Relaxed structures: Al0.6875Ga0.3125As0.875P0.125/Al0.1875Ga0.8125As on GaAs(110)

Each layer is strained to the substrate's lattice, and an alloy is one quasirandom cell.

Bulk Al0.6875Ga0.3125As0.875P0.125, strained in its (110) plane (11 Al, 14 As, 5 Ga and 2 P atoms), relaxed in r2SCAN+rVV10:
32
Lattice="7.9917 0 0 0 11.302 0 0 0 7.9584" pbc="T T T"
As 2.004 4.227 0.987
As 5.989 4.228 0.986
Al 0.002 5.646 0.988
Ga 3.994 5.654 0.996
P 2.006 9.901 0.986
As 5.987 9.91 0.986
Al 0.045 11.261 0.994
Al 3.952 11.294 0.952
Ga 2.007 8.52 2.94
As 0.008 1.404 2.973
As 3.989 1.4 2.972
Al 2.002 2.823 2.987
Al 5.99 2.814 2.98
As 0.008 7.078 2.979
As 3.988 7.077 2.982
Ga 5.986 8.489 2.979
Al 0 0.004 4.975
Ga 3.993 0.028 5.01
As 2.003 4.229 4.984
As 5.988 4.229 4.984
Al 0.008 5.653 4.982
Al 3.987 5.655 4.977
As 2.003 9.902 4.979
As 5.988 9.901 4.983
As 0.006 1.406 6.976
P 3.988 1.397 6.971
Al 2.044 2.784 6.963
Al 5.947 2.775 6.97
As 0.006 7.078 6.969
As 3.99 7.077 6.968
Ga 2.001 8.51 7.005
Al 5.993 8.478 6.97

A superlattice of the two layers (28 Al, 60 As, 36 Ga and 4 P atoms), relaxed in r2SCAN:
128
Lattice="7.9917 0 0 0 11.302 0 0 0 31.9128" pbc="T T T"
As 1.995 4.241 0.987
As 5.997 4.241 0.993
Al 0 5.66 0.992
Ga 3.996 5.654 0.983
P 1.997 9.885 1
As 5.995 9.896 0.986
Al 0.049 11.256 0.991
Al 3.948 11.254 1.004
As 0.007 1.401 2.968
As 3.99 1.397 2.989
Al 2.001 2.819 2.98
Al 5.991 2.809 2.976
As 0.008 7.073 2.991
As 3.988 7.072 2.978
Ga 2.003 8.514 2.951
Ga 5.989 8.482 2.981
Al 0 0.003 4.974
Ga 3.994 0.029 5.025
As 2.004 4.221 4.981
As 5.987 4.222 4.983
Al 0.007 5.642 4.986
Al 3.988 5.649 4.973
As 2.003 9.902 4.984
As 5.989 9.9 4.985
As 0.006 1.403 6.975
P 3.989 1.397 6.982
Al 2.044 2.78 6.965
Al 5.948 2.771 6.971
As 0.005 7.072 6.971
As 3.991 7.072 6.964
Ga 2 8.505 7.005
Al 5.994 8.474 6.97
As 2.003 4.222 8.948
As 5.99 4.222 8.944
Al 0.002 5.641 8.948
P 2.006 9.901 8.938
As 5.987 9.906 8.945
Al 3.952 11.291 8.916
Ga 3.995 5.648 8.952
Al 0.045 11.258 8.951
As 0.009 1.398 10.933
As 3.988 1.395 10.934
Al 2.002 2.818 10.949
Al 5.99 2.805 10.935
As 0.009 7.075 10.937
As 3.987 7.075 10.936
Ga 2.006 8.52 10.887
Ga 5.986 8.487 10.94
Al 0 0 12.937
As 2.004 4.226 12.946
As 5.987 4.228 12.93
Al 0.005 5.645 12.936
Al 3.991 5.65 12.929
As 2.002 9.9 12.922
As 5.989 9.9 12.947
Ga 3.994 0.027 12.978
P 3.997 1.415 14.919
As 7.99 1.42 14.927
Al 2.044 2.783 14.93
Al 5.947 2.788 14.922
As 3.998 7.057 14.929
As 7.987 7.061 14.929
Ga 2 8.476 14.916
Al 5.989 8.475 14.93
Ga 3.996 0.036 16.868
Al 7.988 0.006 16.918
As 2.006 4.223 16.914
As 5.985 4.225 16.91
Al 0.001 5.631 16.913
Al 3.994 5.645 16.928
As 2.003 9.906 16.907
As 5.987 9.905 16.913
As 0.001 1.415 18.919
As 3.995 1.414 18.901
Ga 1.999 2.829 18.924
Ga 5.993 2.829 18.922
As 0 7.066 18.901
As 3.996 7.067 18.917
Ga 2.002 8.485 18.912
Ga 5.99 8.488 18.916
Ga 0 0.007 20.916
Ga 3.996 0.001 20.903
As 1.998 4.248 20.916
As 5.994 4.247 20.916
Ga 0 5.665 20.911
Ga 3.996 5.662 20.917
As 1.996 9.893 20.914
As 5.996 9.894 20.915
As 0.001 1.414 22.916
As 3.996 1.413 22.905
Ga 1.998 2.829 22.909
Ga 5.994 2.829 22.911
As 0 7.067 22.917
As 3.996 7.066 22.919
Ga 2 8.482 22.914
Ga 5.992 8.481 22.911
Al 0 0.004 24.915
Ga 3.996 0 24.909
As 1.998 4.243 24.91
As 5.994 4.243 24.914
Al 0 5.65 24.913
Al 3.996 5.649 24.916
As 1.996 9.891 24.923
As 5.996 9.893 24.912
As 0 1.417 26.911
As 3.997 1.416 26.91
Ga 1.999 2.829 26.911
Ga 5.993 2.833 26.919
As 3.997 7.062 26.915
As 7.991 7.064 26.912
Ga 2 8.478 26.93
Ga 5.992 8.481 26.914
Ga 0.001 0.009 28.909
Ga 3.995 0.006 28.91
As 1.998 4.243 28.909
As 5.994 4.24 28.926
Ga 0.003 5.662 28.918
Ga 3.993 5.659 28.92
As 1.998 9.896 28.93
As 5.994 9.896 28.908
As 0.009 1.396 30.919
As 3.987 1.395 30.926
Ga 1.998 2.825 30.9
Ga 5.993 2.809 30.918
As 0.008 7.08 30.917
As 3.988 7.081 30.913
Ga 5.995 8.48 30.906
Ga 1.998 8.514 30.959
